Relaxed crystal structures

BaYFe2O5 (P4/mmm), relaxed in PBE:
{"group": "P4/mmm", "cell": {"a": 3.914, "c": 7.562}, "sites": [["Ba", "1a", 0, 0, 0], ["Y", "1b", 0, 0, 0.5], ["Fe", "2h", 0.5, 0.5, 0.2676], ["O", "1c", 0.5, 0.5, 0], ["O", "4i", 0, 0.5, 0.312]]}

YFeO3 (Pnma), relaxed in PBE:
{"group": "Pnma", "cell": {"a": 5.653, "b": 7.644, "c": 5.285}, "sites": [["Y", "4c", 0.0725, 0.25, 0.9795], ["Fe", "4b", 0, 0, 0.5], ["O", "4c", 0.4587, 0.25, 0.1146], ["O", "8d", 0.3063, 0.0586, 0.693]]}

Fe2TiO5 (Cmcm), relaxed in PBE:
{"group": "Cmcm", "cell": {"a": 3.689, "b": 9.943, "c": 10.092}, "sites": [["Ti", "4c", 0, 0.1768, 0.25], ["Fe", "8f", 0, 0.1394, 0.5633], ["O", "4c", 0, 0.7473, 0.25], ["O", "8f", 0, 0.0473, 0.1186], ["O", "8f", 0, 0.3089, 0.0773]]}

Fe2Hf5O13 (Cm), relaxed in PBE:
{"group": "Cm", "cell": {"a": 11.149, "b": 3.967, "c": 13.071, "beta": 107.61}, "sites": [["Hf", "2a", 0.0105, 0, 0.995], ["Fe", "2a", 0.3236, 0, 0.0813], ["Fe", "2a", 0.7111, 0, 0.8888], ["Hf", "2a", 0.248, 0, 0.2923], ["Hf", "2a", 0.7876, 0, 0.6809], ["Hf", "2a", 0.5573, 0, 0.3746], ["Hf", "2a", 0.4775, 0, 0.5979], ["O", "2a", 0.475, 0, 0.0202], ["O", "2a", 0.8246, 0, 0.0391], ["O", "2a", 0.156, 0, 0.9212], ["O", "2a", 0.1666, 0, 0.1285], ["O", "2a", 0.8671, 0, 0.8468], ["O", "2a", 0.4068, 0, 0.2343], ["O", "2a", 0.6277, 0, 0.7395], ["O", "2a", 0.7109, 0, 0.3083], ["O", "2a", 0.3258, 0, 0.6674], ["O", "2a", 0.0959, 0, 0.3616], ["O", "2a", 0.9386, 0, 0.6117], ["O", "2a", 0.3994, 0, 0.4325], ["O", "2a", 0.6365, 0, 0.5418]]}
